Relaxed structures from a DFT study of these cases:
- Ni in place of one Al atom in the top plane of the Al-terminated θ-CuAl2(001) surface
- Ni in place of one Al atom 2.3 Å below the Al-terminated θ-CuAl2(001) surface
- Ni in place of one Al atom 4.7 Å below the Al-terminated θ-CuAl2(001) surface

They can include metastable forms, forms that only their symmetry keeps from distorting, and reference structures, such as a clean host or a free molecule. Many lattices were held, and may come from another functional. Learned potentials proposed many of the starting structures, and made any amorphous part.

A slab (47 Al, 20 Cu and 1 Ni atoms), relaxed in rev-vdW-DF2 with the first 24 atoms held:
68
Lattice="8.5418 0 0 0 8.5418 0 0 0 25.7" pbc="T T F"
Al 2.135 0.783 5.5
Al 5.054 2.135 5.5
Al 7.758 2.135 5.5
Al 2.135 3.488 5.5
Al 6.406 5.054 5.5
Al 0.783 6.406 5.5
Al 3.488 6.406 5.5
Al 6.406 7.758 5.5
Cu 0 0 6.717
Cu 4.271 0 6.717
Cu 0 4.271 6.717
Cu 4.271 4.271 6.717
Al 6.406 0.783 7.934
Al 0.783 2.135 7.934
Al 3.488 2.135 7.934
Al 6.406 3.488 7.934
Al 2.135 5.054 7.934
Al 5.054 6.406 7.934
Al 7.758 6.406 7.934
Al 2.135 7.758 7.934
Cu 0 0 9.15
Cu 4.271 0 9.15
Cu 0 4.271 9.15
Cu 4.271 4.271 9.15
Al 2.136 0.778 10.349
Al 6.407 7.753 10.338
Al 5.053 2.137 10.354
Al 7.767 2.136 10.354
Al 2.135 3.495 10.369
Al 6.409 5.038 10.357
Al 0.779 6.398 10.356
Al 3.495 6.401 10.359
Cu 0.001 8.527 11.546
Cu 0.002 4.27 11.574
Cu 4.279 4.266 11.574
Cu 4.28 8.54 11.554
Al 6.412 0.791 12.748
Al 0.787 2.132 12.744
Al 2.157 7.726 12.741
Al 3.504 2.131 12.761
Al 6.411 3.495 12.805
Al 2.155 5.032 12.797
Al 5.025 6.384 12.799
Al 7.747 6.383 12.781
Cu 0.039 8.511 13.94
Cu 4.287 4.24 14.029
Cu 0.011 4.257 14.016
Cu 4.274 8.526 13.974
Al 6.431 7.753 15.045
Al 2.169 0.789 15.125
Al 5.06 2.103 15.146
Al 7.778 2.076 15.121
Al 0.906 6.366 15.116
Al 2.167 3.491 15.179
Al 6.423 4.992 15.247
Al 3.685 6.37 15.335
Cu 0.079 8.499 16.372
Cu 4.259 0.055 16.468
Cu 0 4.182 16.51
Cu 4.369 4.23 16.596
Ni 5.619 6.556 16.935
Al 6.431 2.992 17.447
Al 0.727 2.041 17.524
Al 3.375 2.142 17.484
Al 2.147 5.072 17.487
Al 7.914 6.37 17.521
Al 2.171 7.707 17.457
Al 6.455 0.27 17.661

A slab (47 Al, 20 Cu and 1 Ni atoms), relaxed in rev-vdW-DF2 with the first 24 atoms held:
68
Lattice="8.5418 0 0 0 8.5418 0 0 0 25.7" pbc="T T F"
Al 2.135 0.783 5.5
Al 5.054 2.135 5.5
Al 7.758 2.135 5.5
Al 2.135 3.488 5.5
Al 6.406 5.054 5.5
Al 0.783 6.406 5.5
Al 3.488 6.406 5.5
Al 6.406 7.758 5.5
Cu 0 0 6.717
Cu 4.271 0 6.717
Cu 0 4.271 6.717
Cu 4.271 4.271 6.717
Al 6.406 0.783 7.934
Al 0.783 2.135 7.934
Al 3.488 2.135 7.934
Al 6.406 3.488 7.934
Al 2.135 5.054 7.934
Al 5.054 6.406 7.934
Al 7.758 6.406 7.934
Al 2.135 7.758 7.934
Cu 0 0 9.15
Cu 4.271 0 9.15
Cu 0 4.271 9.15
Cu 4.271 4.271 9.15
Al 0.785 6.407 10.348
Al 6.409 7.762 10.349
Al 2.135 0.776 10.358
Al 5.046 2.138 10.357
Al 7.775 2.136 10.373
Al 2.136 3.496 10.361
Al 6.409 5.053 10.352
Al 3.491 6.407 10.36
Cu 4.272 0.002 11.562
Cu 0.011 4.276 11.566
Cu 4.273 4.275 11.568
Cu 0.011 8.538 11.563
Al 6.417 0.788 12.746
Al 0.783 2.137 12.776
Al 3.493 2.141 12.765
Al 6.415 3.487 12.751
Al 2.136 5.061 12.797
Al 5.039 6.407 12.791
Al 7.771 6.406 12.778
Al 2.137 7.75 12.785
Cu 4.263 0.014 13.981
Cu 0.002 4.276 14.009
Cu 4.259 4.264 13.998
Cu 0.001 8.537 13.999
Al 6.405 5.043 15.07
Al 6.401 7.771 15.074
Al 2.106 0.787 15.15
Al 5.1 2.147 15.167
Al 7.798 2.133 15.166
Al 2.109 3.51 15.176
Al 0.807 6.405 15.207
Al 3.6 6.415 15.253
Cu 4.298 0.09 16.444
Cu 4.327 4.225 16.488
Cu 8.519 8.435 16.532
Cu 8.518 4.385 16.56
Al 3.387 2.155 17.447
Al 6.71 6.383 17.413
Al 6.418 0.758 17.515
Al 0.733 2.127 17.506
Al 6.438 3.405 17.488
Al 2.191 5.088 17.508
Al 2.187 7.807 17.514
Ni 4.179 6.449 17.599

A slab (47 Al, 20 Cu and 1 Ni atoms), relaxed in rev-vdW-DF2 with the first 24 atoms held:
68
Lattice="8.5418 0 0 0 8.5418 0 0 0 25.7" pbc="T T F"
Al 2.135 0.783 5.5
Al 5.054 2.135 5.5
Al 7.758 2.135 5.5
Al 2.135 3.488 5.5
Al 6.406 5.054 5.5
Al 0.783 6.406 5.5
Al 3.488 6.406 5.5
Al 6.406 7.758 5.5
Cu 0 0 6.717
Cu 4.271 0 6.717
Cu 0 4.271 6.717
Cu 4.271 4.271 6.717
Al 6.406 0.783 7.934
Al 0.783 2.135 7.934
Al 3.488 2.135 7.934
Al 6.406 3.488 7.934
Al 2.135 5.054 7.934
Al 5.054 6.406 7.934
Al 7.758 6.406 7.934
Al 2.135 7.758 7.934
Cu 0 0 9.15
Cu 4.271 0 9.15
Cu 0 4.271 9.15
Cu 4.271 4.271 9.15
Al 7.767 2.135 10.347
Al 2.145 0.773 10.37
Al 5.05 2.136 10.364
Al 2.145 3.497 10.369
Al 6.414 5.054 10.359
Al 0.761 6.406 10.359
Al 3.476 6.407 10.37
Al 6.414 7.758 10.359
Cu 0.01 0.001 11.546
Cu 0.01 4.27 11.546
Cu 4.277 4.291 11.561
Cu 4.277 8.522 11.56
Al 6.432 0.777 12.735
Al 0.831 2.136 12.721
Al 6.432 3.493 12.736
Al 3.536 2.137 12.76
Al 2.137 5.065 12.814
Al 5.138 6.408 12.769
Al 2.138 7.749 12.819
Al 7.913 6.407 12.887
Cu 0.045 0.061 13.954
Cu 0.043 4.211 13.953
Cu 4.33 4.28 13.975
Cu 4.33 8.537 13.974
Ni 1.039 6.402 14.879
Al 2.2 0.768 15.136
Al 5.071 2.138 15.139
Al 7.762 2.137 15.121
Al 2.199 3.523 15.141
Al 6.49 5.059 15.102
Al 6.49 7.758 15.103
Al 3.453 6.409 15.153
Cu 0.053 0.082 16.378
Cu 0.054 4.196 16.379
Cu 4.318 4.317 16.465
Cu 4.32 8.503 16.463
Al 8.046 6.41 17.147
Al 6.446 0.819 17.414
Al 0.942 2.138 17.4
Al 6.447 3.463 17.415
Al 2.11 5.128 17.358
Al 5.372 6.409 17.36
Al 2.111 7.702 17.356
Al 3.554 2.138 17.463

A slab (47 Al, 20 Cu and 1 Ni atoms), relaxed in rev-vdW-DF2 with the first 24 atoms held:
68
Lattice="8.5418 0 0 0 8.5418 0 0 0 25.7" pbc="T T F"
Al 2.135 0.783 5.5
Al 5.054 2.135 5.5
Al 7.758 2.135 5.5
Al 2.135 3.488 5.5
Al 6.406 5.054 5.5
Al 0.783 6.406 5.5
Al 3.488 6.406 5.5
Al 6.406 7.758 5.5
Cu 0 0 6.717
Cu 4.271 0 6.717
Cu 0 4.271 6.717
Cu 4.271 4.271 6.717
Al 6.406 0.783 7.934
Al 0.783 2.135 7.934
Al 3.488 2.135 7.934
Al 6.406 3.488 7.934
Al 2.135 5.054 7.934
Al 5.054 6.406 7.934
Al 7.758 6.406 7.934
Al 2.135 7.758 7.934
Cu 0 0 9.15
Cu 4.271 0 9.15
Cu 0 4.271 9.15
Cu 4.271 4.271 9.15
Al 7.727 2.136 10.334
Al 2.121 0.776 10.353
Al 5.032 2.136 10.352
Al 2.122 3.495 10.354
Al 6.42 5.071 10.381
Al 3.408 6.407 10.355
Al 6.419 7.744 10.382
Al 0.639 6.406 10.51
Cu 8.512 0.044 11.548
Cu 8.513 4.227 11.548
Cu 4.249 4.293 11.541
Cu 4.248 8.521 11.541
Al 6.393 0.747 12.728
Al 0.79 2.136 12.72
Al 3.495 2.136 12.719
Al 6.395 3.529 12.728
Al 2.083 5.053 12.721
Al 5.181 6.407 12.72
Al 2.082 7.762 12.722
Ni 7.648 6.405 12.805
Cu 8.532 0.052 13.942
Cu 8.533 4.22 13.942
Cu 4.254 4.289 13.944
Cu 4.254 8.525 13.945
Al 6.442 5.089 15.05
Al 0.678 6.408 14.969
Al 2.13 0.792 15.108
Al 5.036 2.137 15.102
Al 7.718 2.137 15.12
Al 2.129 3.484 15.108
Al 3.415 6.407 15.084
Al 6.441 7.726 15.051
Cu 8.525 0.023 16.413
Cu 4.257 4.301 16.401
Cu 8.524 4.254 16.411
Cu 4.255 8.515 16.402
Al 6.374 0.819 17.381
Al 0.855 2.139 17.387
Al 3.484 2.138 17.407
Al 6.376 3.458 17.382
Al 2.1 5.101 17.375
Al 5.167 6.408 17.356
Al 7.793 6.409 17.399
Al 2.099 7.705 17.37
